Relaxed structures: P63/mmc Ta2AlC(0001) on I-43d Y2C3(110)

18 cells of Ta2AlC(0001) on 3 of Y2C3(110), with [5-1-40] along [001]; the film is strained by +1.8% and −4.0% in the plane and +1.2% along its normal. The learned potential PET-MAD placed the film on the substrate, for up to three pairs of terminations. DFT then relaxed up to 6 Å on each side of the interface, with the rest of the substrate held and the rest of the film rigid, and the same atoms of each slab alone.

The interface (36 Al, 108 C, 72 Ta and 48 Y atoms), relaxed in r2SCAN+rVV10:
264
Lattice="4.7462 6.7121 0 -16.6115 6.7121 0 0 0 38.4" pbc="T T F"
Y -7.036 4.449 7.15
Y 0.083 4.449 7.15
Y -9.409 11.161 7.15
Y -15.272 7.722 7.22
Y -8.153 7.722 7.22
Y -1.034 7.722 7.22
C -13.174 6.694 7.513
C -6.055 6.694 7.513
C 1.065 6.694 7.513
Y -2.125 1.957 7.829
Y -11.617 8.669 7.829
Y -4.498 8.669 7.829
C -8.947 5.644 8.031
C -1.828 5.644 8.031
C -11.32 12.356 8.031
C -12.314 5.902 8.115
C -5.195 5.902 8.115
C 1.925 5.902 8.115
C -9.348 4.399 8.226
C -2.229 4.399 8.226
C -11.721 11.111 8.226
C -6.743 2.728 8.627
C 0.376 2.728 8.627
C -9.117 9.44 8.627
Y -4.553 3.736 9.387
Y 2.566 3.736 9.387
Y -6.926 10.448 9.387
C 0.853 1.822 9.562
C -8.639 8.534 9.562
C -1.52 8.534 9.562
Y -10.189 6.638 9.966
Y -3.07 6.638 9.966
Y 4.049 6.638 9.966
Y -13.768 6.818 10.019
Y -6.649 6.818 10.019
Y 0.47 6.818 10.019
C -2.611 1.893 10.081
C -12.104 8.605 10.081
C -4.985 8.605 10.081
Y -8.065 3.665 10.531
Y -0.945 3.665 10.531
Y -10.438 10.377 10.531
C -3.393 2.292 11.127
C -12.886 9.004 11.127
C -5.766 9.004 11.127
C -12.055 5.555 11.301
C -4.936 5.555 11.301
C 2.184 5.555 11.301
C -5.676 4.449 11.455
C 1.444 4.449 11.455
C -8.049 11.162 11.455
C -8.506 6.011 11.605
C -1.387 6.011 11.605
C -10.879 12.723 11.605
Y 1.425 2.015 12.232
Y -8.068 8.727 12.232
Y -0.948 8.727 12.232
C -9.284 6.565 12.56
C -2.165 6.565 12.56
C -11.657 13.277 12.56
Y -11.62 7.738 12.718
Y -12.772 11.043 12.695
Y -10.403 4.359 12.753
Y -3.296 4.373 12.771
Y -2.196 1.073 12.882
Y -4.567 7.763 12.934
C -10.408 9.864 13.065
C -1.162 3.25 13.267
C -3.473 9.991 13.272
Y 0.197 5.313 13.418
Y -9.239 12.07 13.362
Y -6.956 5.346 13.495
C -9.454 9.602 14.038
C -0.251 2.752 14.142
C 0.327 7.665 14.111
C -2.578 9.374 14.062
C -6.916 7.777 14.202
C -13.22 8.513 14.343
C -11.755 5.626 14.617
C -14.304 7.793 14.573
C -6.126 8.761 14.631
C -3.84 2.01 14.688
Y -9.269 7.101 14.883
Y -1.934 7.192 14.872
Y 0.15 0.285 15.021
C 2.556 5.545 14.994
C -4.614 5.883 14.958
C -12.952 11.459 14.968
C -10.702 5.015 15.145
C -3.626 5.012 15.072
Y -11.321 9.844 15.493
Y 1.587 3.283 15.729
Y -2.089 3.345 15.829
Y -4.306 9.834 15.843
Y -7.87 10.227 15.883
C -7.697 5.226 16.228
Y -5.648 3.723 16.328
C -0.754 5.471 16.266
Y 1.255 7.02 16.502
Y -12.927 7.118 16.605
Y -6.31 7.17 16.593
C -10.171 11.607 16.732
Y -3.204 6.186 17.132
C -10.429 7.895 17.078
Y -12.648 11.838 17.248
Y -9.895 5.602 17.296
C -0.771 0.706 17.447
C -13.579 9.237 17.418
C -0.496 5.519 17.579
C -7.435 5.226 17.661
C -9.353 8.459 17.723
C -2.176 8.639 17.651
C -3.863 3.918 17.92
C -10.128 12.267 17.908
C -0.196 1.815 17.974
C -3.161 2.646 18.031
C -3.553 8.534 18.017
C -6.302 10.015 17.994
C -7.23 11.128 18.08
C 2.356 3.541 18.156
Ta -5.238 8.436 19.344
Ta -8.118 9.389 19.319
Ta -2.07 1.33 19.351
Ta 0.476 3.083 19.433
Ta -7.543 3.51 19.362
Ta -5.061 5.314 19.41
Ta -15.908 6.863 19.404
Ta -4.838 2.389 19.468
Ta -2.334 4.261 19.509
Ta -13.098 5.652 19.489
Ta -7.812 6.433 19.535
Ta -10.584 7.631 19.54
Ta -13.299 8.767 19.511
Ta 0.12 6.072 19.553
Ta -10.82 10.652 19.556
Ta 2.889 4.97 19.729
Ta -2.554 7.3 19.673
Ta -10.417 4.584 19.759
C -6.787 5.103 20.748
C 3.736 6.647 20.748
C -7.079 8.098 20.73
C -15.107 8.47 20.723
C -1.298 2.86 20.75
C -4.055 3.977 20.774
C -9.573 6.254 20.838
C -4.332 6.965 20.759
C -12.344 7.318 20.808
C 0.936 7.726 20.756
C -1.831 8.88 20.819
C -9.84 9.214 20.781
C -4.538 9.915 20.797
C -12.586 10.335 20.842
C -10.116 12.202 20.796
C 1.166 4.739 20.851
C -1.546 5.849 20.853
C -7.397 11.032 20.868
Ta -0.244 1.491 22.024
Ta -3.019 2.596 22.041
Ta -5.791 3.733 22.044
Ta -6.056 6.717 22.009
Ta -14.1 7.091 22.043
Ta -8.819 7.84 22.05
Ta 2.247 3.342 22.085
Ta -0.528 4.45 22.074
Ta -8.533 4.836 22.058
Ta -3.308 5.577 22.064
Ta -11.336 5.979 22.11
Ta 1.982 6.383 22.071
Ta -0.78 7.472 22.081
Ta -3.569 8.565 22.089
Ta -11.591 8.947 22.07
Ta -6.326 9.65 22.065
Ta -9.093 10.806 22.066
Ta -11.852 11.963 22.078
Al -1.989 1.203 24.303
Al -4.758 2.322 24.303
Al 0.515 3.067 24.303
Al -7.527 3.44 24.303
Al -2.253 4.186 24.303
Al -10.295 4.559 24.303
Al 3.02 4.932 24.303
Al -5.022 5.305 24.303
Al -13.064 5.678 24.303
Al 0.252 6.051 24.303
Al -7.79 6.423 24.303
Al -15.832 6.796 24.303
Al -2.517 7.169 24.303
Al -10.559 7.542 24.303
Al -5.285 8.288 24.303
Al -13.328 8.661 24.303
Al -8.054 9.407 24.303
Al -10.823 10.525 24.303
Ta -0.25 1.478 26.547
Ta -3.018 2.597 26.547
Ta 2.255 3.342 26.547
Ta -5.787 3.715 26.547
Ta -0.513 4.461 26.547
Ta -8.555 4.834 26.547
Ta -3.282 5.58 26.547
Ta -11.324 5.953 26.547
Ta 1.992 6.326 26.547
Ta -6.05 6.699 26.547
Ta -14.092 7.071 26.547
Ta -0.777 7.444 26.547
Ta -8.819 7.817 26.547
Ta -3.546 8.563 26.547
Ta -11.588 8.936 26.547
Ta -6.314 9.682 26.547
Ta -9.083 10.8 26.547
Ta -11.851 11.919 26.547
C -1.267 2.856 27.828
C -4.036 3.975 27.828
C 1.238 4.721 27.828
C -6.804 5.093 27.828
C -1.531 5.839 27.828
C -9.573 6.212 27.828
C 3.743 6.585 27.828
C -4.3 6.958 27.828
C -12.342 7.331 27.828
C 0.974 7.704 27.828
C -7.068 8.077 27.828
C -15.11 8.45 27.828
C -1.795 8.822 27.828
C -9.837 9.195 27.828
C -4.563 9.941 27.828
C -12.605 10.314 27.828
C -7.332 11.06 27.828
C -10.1 12.178 27.828
Ta -2.024 1.256 29.094
Ta -4.792 2.374 29.094
Ta 0.481 3.12 29.094
Ta -7.561 3.493 29.094
Ta -2.288 4.239 29.094
Ta -10.33 4.612 29.094
Ta 2.986 4.985 29.094
Ta -5.056 5.357 29.094
Ta -13.098 5.73 29.094
Ta 0.217 6.103 29.094
Ta -7.825 6.476 29.094
Ta -15.867 6.849 29.094
Ta -2.551 7.222 29.094
Ta -10.593 7.595 29.094
Ta -5.32 8.341 29.094
Ta -13.362 8.713 29.094
Ta -8.088 9.459 29.094
Ta -10.857 10.578 29.094
Al -0.264 1.511 31.33
Al -3.033 2.63 31.33
Al 2.241 3.376 31.33
Al -5.801 3.748 31.33
Al -0.528 4.494 31.33
Al -8.57 4.867 31.33
Al -3.296 5.613 31.33
Al -11.338 5.986 31.33
Al 1.977 6.359 31.33
Al -6.065 6.732 31.33
Al -14.107 7.104 31.33
Al -0.792 7.477 31.33
Al -8.834 7.85 31.33
Al -3.56 8.596 31.33
Al -11.602 8.969 31.33
Al -6.329 9.715 31.33
Al -9.097 10.833 31.33
Al -11.866 11.952 31.33

The strained slab of P63/mmc Ta2AlC(0001) alone (36 Al, 36 C and 72 Ta atoms), relaxed in r2SCAN+rVV10:
144
Lattice="4.7462 6.7121 0 -16.6115 6.7121 0 0 0 25.6" pbc="T T F"
Ta -2.163 1.249 6.944
Ta -4.931 2.367 6.944
Ta 0.342 3.113 6.944
Ta -7.7 3.486 6.944
Ta -2.427 4.232 6.944
Ta -10.469 4.605 6.944
Ta 2.847 4.978 6.944
Ta -5.195 5.351 6.944
Ta -13.237 5.723 6.944
Ta 0.078 6.096 6.944
Ta -7.964 6.469 6.944
Ta -16.006 6.842 6.944
Ta -2.69 7.215 6.944
Ta -10.732 7.588 6.944
Ta -5.459 8.334 6.944
Ta -13.501 8.707 6.944
Ta -8.227 9.452 6.944
Ta -10.996 10.571 6.944
C -1.409 2.841 8.168
C -4.177 3.96 8.168
C 1.096 4.705 8.168
C -6.946 5.078 8.168
C -1.673 5.824 8.168
C -9.715 6.197 8.168
C 3.601 6.57 8.168
C -4.441 6.943 8.168
C -12.483 7.316 8.168
C 0.832 7.689 8.168
C -7.21 8.062 8.168
C -15.252 8.434 8.168
C -1.936 8.807 8.168
C -9.978 9.18 8.168
C -4.705 9.926 8.168
C -12.747 10.299 8.168
C -7.473 11.045 8.168
C -10.242 12.163 8.168
Ta -0.391 1.452 9.442
Ta -3.16 2.571 9.442
Ta 2.114 3.317 9.442
Ta -5.928 3.689 9.442
Ta -0.655 4.435 9.442
Ta -8.697 4.808 9.442
Ta -3.423 5.554 9.442
Ta -11.466 5.927 9.442
Ta 1.85 6.3 9.442
Ta -6.192 6.673 9.442
Ta -14.234 7.045 9.442
Ta -0.919 7.418 9.442
Ta -8.961 7.791 9.442
Ta -3.687 8.537 9.442
Ta -11.729 8.91 9.442
Ta -6.456 9.656 9.442
Ta -9.224 10.774 9.442
Ta -11.993 11.893 9.442
Al -2.119 1.174 11.69
Al -4.888 2.293 11.69
Al 0.385 3.039 11.69
Al -7.657 3.412 11.69
Al -2.383 4.157 11.69
Al -10.425 4.53 11.69
Al 2.89 4.903 11.69
Al -5.152 5.276 11.69
Al -13.194 5.649 11.69
Al 0.122 6.022 11.69
Al -7.92 6.395 11.69
Al -15.962 6.768 11.69
Al -2.647 7.141 11.69
Al -10.689 7.513 11.69
Al -5.415 8.259 11.69
Al -13.457 8.632 11.69
Al -8.184 9.378 11.69
Al -10.953 10.497 11.69
Ta -0.38 1.449 13.934
Ta -3.148 2.568 13.934
Ta 2.125 3.314 13.934
Ta -5.917 3.687 13.934
Ta -0.643 4.432 13.934
Ta -8.685 4.805 13.934
Ta -3.412 5.551 13.934
Ta -11.454 5.924 13.934
Ta 1.862 6.297 13.934
Ta -6.18 6.67 13.934
Ta -14.223 7.043 13.934
Ta -0.907 7.415 13.934
Ta -8.949 7.788 13.934
Ta -3.675 8.534 13.934
Ta -11.718 8.907 13.934
Ta -6.444 9.653 13.934
Ta -9.213 10.771 13.934
Ta -11.981 11.89 13.934
C -1.397 2.827 15.216
C -4.166 3.946 15.216
C 1.108 4.692 15.216
C -6.934 5.065 15.216
C -1.661 5.811 15.216
C -9.703 6.183 15.216
C 3.613 6.556 15.216
C -4.429 6.929 15.216
C -12.472 7.302 15.216
C 0.844 7.675 15.216
C -7.198 8.048 15.216
C -15.24 8.421 15.216
C -1.925 8.794 15.216
C -9.967 9.166 15.216
C -4.693 9.912 15.216
C -12.735 10.285 15.216
C -7.462 11.031 15.216
C -10.23 12.15 15.216
Ta -2.154 1.227 16.482
Ta -4.922 2.345 16.482
Ta 0.351 3.091 16.482
Ta -7.691 3.464 16.482
Ta -2.418 4.21 16.482
Ta -10.46 4.583 16.482
Ta 2.856 4.956 16.482
Ta -5.186 5.329 16.482
Ta -13.228 5.702 16.482
Ta 0.087 6.074 16.482
Ta -7.955 6.447 16.482
Ta -15.997 6.82 16.482
Ta -2.681 7.193 16.482
Ta -10.723 7.566 16.482
Ta -5.45 8.312 16.482
Ta -13.492 8.685 16.482
Ta -8.218 9.431 16.482
Ta -10.987 10.549 16.482
Al -0.394 1.482 18.717
Al -3.163 2.601 18.717
Al 2.111 3.347 18.717
Al -5.931 3.72 18.717
Al -0.658 4.465 18.717
Al -8.7 4.838 18.717
Al -3.426 5.584 18.717
Al -11.469 5.957 18.717
Al 1.847 6.33 18.717
Al -6.195 6.703 18.717
Al -14.237 7.076 18.717
Al -0.922 7.449 18.717
Al -8.964 7.822 18.717
Al -3.69 8.567 18.717
Al -11.732 8.94 18.717
Al -6.459 9.686 18.717
Al -9.227 10.805 18.717
Al -11.996 11.923 18.717

The interface (36 Al, 108 C, 72 Ta and 48 Y atoms), relaxed in r2SCAN+rVV10:
264
Lattice="4.7462 6.7121 0 -16.6115 6.7121 0 0 0 38.4" pbc="T T F"
C -14.443 6.051 6.541
C -7.323 6.051 6.541
C -0.204 6.051 6.541
Y -12.568 7.494 6.668
Y -5.449 7.494 6.668
Y 1.671 7.494 6.668
C -8.348 5.475 6.991
C -1.228 5.475 6.991
C -10.72 12.187 6.991
C -0.785 0.905 7.521
C -10.278 7.617 7.521
C -3.159 7.617 7.521
C -0.558 2.155 7.646
C -10.05 8.867 7.646
C -2.931 8.867 7.646
C -4.031 2.617 7.727
C -13.523 9.329 7.727
C -6.404 9.329 7.727
Y -10.396 5.229 8.268
Y -3.277 5.229 8.268
Y -12.77 11.941 8.268
Y -6.913 4.308 8.759
Y 0.207 4.308 8.759
C -12.609 6.524 8.803
C -5.49 6.524 8.803
C 1.629 6.524 8.803
Y -15.206 7.643 8.797
Y -8.086 7.643 8.797
Y -0.967 7.643 8.797
Y -9.286 11.02 8.759
C -4.468 3.109 8.852
C -13.96 9.821 8.852
C -6.841 9.821 8.852
Y -2.169 2.066 9.597
Y -11.662 8.778 9.597
Y -4.542 8.778 9.597
C -12.151 6.022 9.963
C -5.032 6.022 9.963
C 2.087 6.022 9.963
C -8.564 5.675 10.107
C -1.445 5.675 10.107
C -10.937 12.387 10.107
C -9.163 4.46 10.243
C -2.044 4.46 10.243
C -11.536 11.172 10.243
C 0.304 2.459 10.537
C -9.188 9.171 10.537
C -2.069 9.171 10.537
Y -4.541 3.734 11.186
Y 2.578 3.734 11.186
Y -6.914 10.446 11.186
C 0.958 1.819 11.495
C -8.534 8.531 11.495
C -1.415 8.531 11.495
Y -13.767 6.712 11.763
Y -10.207 6.712 11.763
Y -6.648 6.712 11.763
Y -3.088 6.712 11.763
Y 0.472 6.712 11.763
Y 4.031 6.712 11.763
C -2.582 1.825 12.018
C -12.074 8.537 12.018
C -4.955 8.537 12.018
Y -10.433 10.41 12.342
Y -8.091 3.698 12.37
Y -0.962 3.696 12.359
C -3.395 2.334 12.969
C -12.877 9.046 12.957
C -5.755 9.043 12.973
C 1.348 4.535 13.134
C -5.885 4.566 13.082
C -8.156 11.27 13.147
C 2.095 5.654 13.303
C -5.097 5.591 13.447
C -12.175 5.658 13.403
C -10.951 12.7 13.415
C -8.647 5.954 13.467
C -1.482 5.959 13.481
Y -15.209 8.691 14.063
Y -8.115 8.707 14.096
Y -0.992 8.707 14.105
C -2.284 6.696 14.29
C -11.643 13.293 14.429
C -9.298 6.606 14.468
Y -2.151 0.995 14.589
Y -4.524 7.739 14.608
Y -11.639 7.757 14.603
Y -12.816 11.103 14.562
Y -10.454 4.387 14.716
Y -3.232 4.441 14.702
C -0.955 3.116 14.898
C -10.454 9.898 14.876
C -3.34 9.879 15.034
Y 0.227 5.297 15.115
Y -6.981 5.416 15.174
Y -9.341 12.126 15.161
C -0.001 2.863 15.876
C -9.616 9.565 15.905
C -7.113 2.934 15.968
C 0.301 7.617 16.009
C -13.828 7.738 15.993
C -6.699 7.71 16.043
C -13.204 8.887 16.122
C -6.208 8.918 16.103
C -3.662 1.872 16.377
C 3.002 5.366 16.639
C -3.378 5.029 17.024
C -11.024 5.251 16.97
Y -16.392 6.975 16.994
Y -9.325 6.991 17.113
Y -2.013 6.942 17.209
Y -1.857 3.145 17.411
Y 1.761 3.317 17.378
Y -5.235 3.431 17.428
Y -7.87 10.114 17.41
Y -11.506 10.244 17.36
Y -4.353 10.179 17.438
C 3.172 5.539 17.952
C -10.822 5.273 18.349
C -3.182 4.92 18.457
Ta 3.852 5.846 19.913
Ta -1.427 5.15 20.005
Ta -9.454 5.516 20.037
Ta -4.16 6.257 20.022
Ta -12.166 6.618 19.995
Ta 1.113 7.052 20.03
Ta -9.955 11.516 20.046
Ta -3.835 3.327 20.104
Ta -6.71 4.442 20.124
Ta -6.922 7.4 20.057
Ta -14.94 7.74 20.125
Ta -1.646 8.192 20.125
Ta -9.683 8.558 20.061
Ta -1.054 2.134 20.17
Ta 1.348 4.027 20.2
Ta -4.384 9.2 20.207
Ta -12.455 9.577 20.186
Ta -7.113 10.391 20.171
C -4.909 4.691 21.324
C 0.353 5.458 21.316
C -7.679 5.831 21.341
C -2.413 6.545 21.306
C -10.452 6.927 21.3
C 2.854 7.259 21.298
C 0.115 8.403 21.326
C -7.939 8.778 21.332
C -10.694 9.915 21.349
C -13.479 11.02 21.34
C -8.196 11.776 21.321
C -10.979 12.87 21.32
C 0.656 2.426 21.394
C -2.119 3.567 21.351
C -5.198 7.644 21.364
C -13.206 7.996 21.354
C -2.651 9.553 21.393
C -5.401 10.656 21.387
Ta -0.141 0.823 22.607
Ta -2.899 1.958 22.607
Ta -5.647 3.082 22.614
Ta -0.398 3.849 22.617
Ta -8.424 4.226 22.628
Ta -3.164 4.968 22.605
Ta -11.204 5.348 22.612
Ta 2.116 5.706 22.596
Ta -5.924 6.072 22.611
Ta -13.964 6.428 22.608
Ta -0.657 6.812 22.597
Ta -8.7 7.198 22.593
Ta -3.426 7.92 22.633
Ta -11.456 8.297 22.624
Ta -6.2 9.047 22.64
Ta -14.229 9.405 22.642
Ta -8.96 10.172 22.605
Ta -11.73 11.298 22.589
Al -1.164 2.254 24.856
Al -3.933 3.373 24.856
Al 1.341 4.119 24.856
Al -6.701 4.492 24.856
Al -1.428 5.238 24.856
Al -9.47 5.611 24.856
Al 3.846 5.983 24.856
Al -4.196 6.356 24.856
Al -12.238 6.729 24.856
Al 1.077 7.102 24.856
Al -6.965 7.475 24.856
Al -15.007 7.848 24.856
Al -1.691 8.221 24.856
Al -9.733 8.594 24.856
Al -4.46 9.339 24.856
Al -12.502 9.712 24.856
Al -7.229 10.458 24.856
Al -9.997 11.577 24.856
Ta -0.135 0.861 27.1
Ta -2.904 1.98 27.1
Ta -5.673 3.098 27.1
Ta -0.399 3.844 27.1
Ta -8.441 4.217 27.1
Ta -3.168 4.963 27.1
Ta -11.21 5.336 27.1
Ta 2.106 5.708 27.1
Ta -5.936 6.081 27.1
Ta -13.978 6.454 27.1
Ta -0.663 6.827 27.1
Ta -8.705 7.2 27.1
Ta -3.431 7.946 27.1
Ta -11.473 8.319 27.1
Ta -6.2 9.064 27.1
Ta -14.242 9.437 27.1
Ta -8.968 10.183 27.1
Ta -11.737 11.302 27.1
C 0.619 2.466 28.381
C -2.15 3.585 28.381
C -4.918 4.703 28.381
C 0.355 5.449 28.381
C -7.687 5.822 28.381
C -2.414 6.568 28.381
C -10.456 6.941 28.381
C 2.86 7.313 28.381
C -5.182 7.686 28.381
C -13.224 8.059 28.381
C 0.091 8.432 28.381
C -7.951 8.805 28.381
C -2.677 9.551 28.381
C -10.719 9.924 28.381
C -5.446 10.669 28.381
C -13.488 11.042 28.381
C -8.214 11.788 28.381
C -10.983 12.907 28.381
Ta -1.13 2.202 29.648
Ta -3.898 3.321 29.648
Ta 1.375 4.066 29.648
Ta -6.667 4.439 29.648
Ta -1.393 5.185 29.648
Ta -9.435 5.558 29.648
Ta 3.88 5.931 29.648
Ta -4.162 6.304 29.648
Ta -12.204 6.677 29.648
Ta 1.112 7.049 29.648
Ta -6.931 7.422 29.648
Ta -14.973 7.795 29.648
Ta -1.657 8.168 29.648
Ta -9.699 8.541 29.648
Ta -4.426 9.287 29.648
Ta -12.468 9.66 29.648
Ta -7.194 10.405 29.648
Ta -9.963 11.524 29.648
Al -0.121 0.828 31.883
Al -2.889 1.946 31.883
Al -5.658 3.065 31.883
Al -0.384 3.811 31.883
Al -8.427 4.184 31.883
Al -3.153 4.929 31.883
Al -11.195 5.302 31.883
Al 2.12 5.675 31.883
Al -5.922 6.048 31.883
Al -13.964 6.421 31.883
Al -0.648 6.794 31.883
Al -8.69 7.167 31.883
Al -3.417 7.913 31.883
Al -11.459 8.286 31.883
Al -6.185 9.031 31.883
Al -14.227 9.404 31.883
Al -8.954 10.15 31.883
Al -11.723 11.269 31.883

The interface (36 Al, 108 C, 72 Ta and 48 Y atoms), relaxed in r2SCAN+rVV10:
264
Lattice="4.7462 6.7121 0 -16.6115 6.7121 0 0 0 40.32" pbc="T T F"
Y -5.849 3.128 7.343
Y 1.27 3.128 7.343
Y -8.222 9.84 7.343
C -7.092 5.132 7.553
C 0.027 5.132 7.553
C -9.465 11.844 7.553
Y -12.681 7.222 7.983
Y -5.562 7.222 7.983
Y 1.557 7.222 7.983
C -7.764 6.01 8.196
C -0.645 6.01 8.196
C -10.137 12.722 8.196
C -0.48 2.093 8.548
C -9.972 8.805 8.548
C -2.853 8.805 8.548
C -0.823 0.867 8.768
C -3.983 2.485 8.815
C -10.316 7.579 8.768
C -3.196 7.579 8.768
C -13.476 9.197 8.815
C -6.356 9.197 8.815
C -4.792 3.308 9.53
C 2.327 3.308 9.53
Y -10.455 5.298 9.54
Y -3.336 5.298 9.54
C -7.165 10.02 9.53
Y -12.828 12.01 9.54
Y -6.867 4.392 10.099
Y 0.253 4.392 10.099
Y -15.235 7.666 10.072
Y -8.115 7.666 10.072
Y -0.996 7.666 10.072
Y -9.24 11.104 10.099
C -12.68 6.521 10.231
C -5.561 6.521 10.231
C 1.558 6.521 10.231
Y -2.134 2.061 10.715
Y -11.627 8.773 10.715
Y -4.507 8.773 10.715
C -12.106 5.933 11.297
C -4.986 5.933 11.297
C 2.133 5.933 11.297
C -8.623 5.639 11.367
C -1.503 5.639 11.367
C -10.996 12.352 11.367
C -9.245 4.436 11.459
C -2.125 4.436 11.459
C -11.618 11.148 11.459
C 0.22 2.373 11.763
C -9.272 9.085 11.763
C -2.153 9.085 11.763
Y -4.537 3.715 12.409
Y 2.583 3.715 12.409
Y -6.91 10.427 12.409
C 0.978 1.825 12.71
C -8.514 8.537 12.71
C -1.395 8.538 12.71
Y -13.767 6.712 12.965
Y -10.207 6.712 12.965
Y -6.648 6.712 12.965
Y -3.088 6.712 12.965
Y 0.472 6.712 12.965
Y 4.031 6.712 12.965
C -2.626 1.8 13.224
C -12.108 8.533 13.167
C -4.98 8.531 13.213
Y -8.084 3.724 13.506
Y -10.467 10.432 13.47
Y -1.014 3.702 13.55
C -12.689 9.316 14.11
C -3.292 2.512 14.168
C -5.604 9.26 14.153
C 1.294 4.498 14.371
C -5.736 4.502 14.485
C -8.1 11.169 14.537
C -8.665 5.828 14.625
C -12.295 5.695 14.699
C -1.611 5.814 14.688
C -10.921 12.696 14.688
C 1.771 5.619 14.839
C -5.19 5.728 14.775
Y 1.268 2.042 15.274
Y -8.187 8.818 15.297
Y -1.056 8.883 15.259
C -11.85 13.35 15.421
C -9.314 6.668 15.453
C -2.19 6.688 15.453
Y -11.649 7.745 15.718
Y -12.821 11.04 15.716
Y -2.182 0.968 15.772
Y -4.521 7.748 15.77
Y -10.515 4.395 15.87
Y -3.37 4.355 15.937
C -1.084 3.212 16.366
Y -7.043 5.448 16.376
C -10.675 10.013 16.427
C -3.37 9.956 16.416
Y -9.342 12.1 16.448
C -13.615 9.04 16.979
C -4.156 2.102 17.094
C -13.784 7.734 17.113
C -6.429 8.995 17.099
C -0.395 2.471 17.175
C -6.658 7.713 17.155
C -2.719 9.171 17.242
C -9.876 9.27 17.181
C 0.881 7.645 17.68
C -10.636 5.411 18.177
C -3.173 5.254 18.324
Y -1.563 7.366 18.275
Y -8.933 7.486 18.39
Y 1.717 5.566 18.545
Y -15.9 7.538 18.495
Y -2.417 2.891 18.631
Y -11.941 9.708 18.565
Y -4.74 9.931 18.634
C -12.677 11.992 19.285
C -10.431 5.691 19.458
C -2.729 5.479 19.558
C -11.392 12.029 19.766
Ta -1.371 5.925 21.206
Ta 3.873 6.692 21.228
Ta -4.114 7.059 21.239
Ta -7.103 11.187 21.221
Ta -9.919 12.325 21.214
Ta -3.849 4.108 21.273
Ta -6.628 5.217 21.306
Ta -9.406 6.3 21.256
Ta -12.159 7.479 21.264
Ta 1.146 7.82 21.271
Ta -6.878 8.216 21.294
Ta -1.614 8.95 21.313
Ta -9.644 9.309 21.285
Ta -12.424 10.52 21.347
Ta -1.033 2.948 21.364
Ta 1.392 4.834 21.411
Ta -14.906 8.609 21.368
Ta -4.36 10.052 21.442
C -2.822 2.71 22.535
C -5.595 3.839 22.536
C -3.089 5.699 22.535
C -11.136 6.07 22.523
C -5.852 6.814 22.518
C -13.877 7.203 22.538
C -0.594 7.558 22.523
C -8.622 7.943 22.528
C -11.387 9.054 22.529
C -8.872 10.924 22.487
C -0.038 1.574 22.576
C 2.461 3.477 22.615
C -0.336 4.578 22.588
C -8.342 4.968 22.58
C 2.18 6.451 22.57
C -3.337 8.635 22.56
C -6.137 9.805 22.564
C -11.642 12.076 22.584
Ta -1.797 1.33 23.826
Ta -4.566 2.444 23.808
Ta -7.319 3.563 23.841
Ta -2.069 4.309 23.819
Ta -10.107 4.692 23.833
Ta -4.834 5.431 23.794
Ta -12.863 5.795 23.783
Ta 0.437 6.194 23.831
Ta -7.593 6.564 23.816
Ta -15.613 6.927 23.818
Ta -2.314 7.278 23.803
Ta -10.353 7.666 23.802
Ta -5.098 8.4 23.825
Ta -13.112 8.784 23.831
Ta -7.868 9.542 23.809
Ta -10.604 10.652 23.806
Ta 0.705 3.197 23.87
Ta 3.222 5.073 23.85
Al -1.021 2.907 26.064
Al -3.789 4.025 26.064
Al 1.484 4.771 26.064
Al -6.558 5.144 26.064
Al -1.284 5.89 26.064
Al -9.327 6.263 26.064
Al 3.989 6.636 26.064
Al -4.053 7.009 26.064
Al -12.095 7.381 26.064
Al 1.22 7.754 26.064
Al -6.822 8.127 26.064
Al -14.864 8.5 26.064
Al -1.548 8.873 26.064
Al -9.59 9.246 26.064
Al -4.317 9.992 26.064
Al -12.359 10.365 26.064
Al -7.085 11.11 26.064
Al -9.854 12.229 26.064
Ta -1.786 1.317 28.307
Ta -4.554 2.436 28.307
Ta 0.719 3.182 28.307
Ta -7.323 3.555 28.307
Ta -2.05 4.3 28.307
Ta -10.092 4.673 28.307
Ta 3.224 5.046 28.307
Ta -4.818 5.419 28.307
Ta -12.86 5.792 28.307
Ta 0.455 6.165 28.307
Ta -7.587 6.538 28.307
Ta -15.629 6.911 28.307
Ta -2.313 7.284 28.307
Ta -10.355 7.656 28.307
Ta -5.082 8.402 28.307
Ta -13.124 8.775 28.307
Ta -7.85 9.521 28.307
Ta -10.619 10.64 28.307
C -0.035 1.577 29.589
C -2.804 2.695 29.589
C -5.572 3.814 29.589
C -0.299 4.56 29.589
C -8.341 4.933 29.589
C -3.067 5.679 29.589
C -11.109 6.052 29.589
C 2.206 6.424 29.589
C -5.836 6.797 29.589
C -13.878 7.17 29.589
C -0.562 7.543 29.589
C -8.604 7.916 29.589
C -3.331 8.662 29.589
C -11.373 9.035 29.589
C -6.1 9.78 29.589
C -14.142 10.153 29.589
C -8.868 10.899 29.589
C -11.637 12.018 29.589
Ta -1.055 2.959 30.855
Ta -3.824 4.078 30.855
Ta 1.45 4.824 30.855
Ta -6.592 5.197 30.855
Ta -1.319 5.942 30.855
Ta -9.361 6.315 30.855
Ta 3.955 6.688 30.855
Ta -4.088 7.061 30.855
Ta -12.13 7.434 30.855
Ta 1.186 7.807 30.855
Ta -6.856 8.18 30.855
Ta -14.898 8.553 30.855
Ta -1.583 8.926 30.855
Ta -9.625 9.299 30.855
Ta -4.351 10.044 30.855
Ta -12.393 10.417 30.855
Ta -7.12 11.163 30.855
Ta -9.888 12.282 30.855
Al -1.8 1.35 33.09
Al -4.569 2.469 33.09
Al 0.705 3.215 33.09
Al -7.338 3.588 33.09
Al -2.064 4.333 33.09
Al -10.106 4.706 33.09
Al 3.209 5.079 33.09
Al -4.833 5.452 33.09
Al -12.875 5.825 33.09
Al 0.441 6.198 33.09
Al -7.601 6.571 33.09
Al -15.643 6.944 33.09
Al -2.328 7.317 33.09
Al -10.37 7.69 33.09
Al -5.096 8.435 33.09
Al -13.138 8.808 33.09
Al -7.865 9.554 33.09
Al -10.634 10.673 33.09
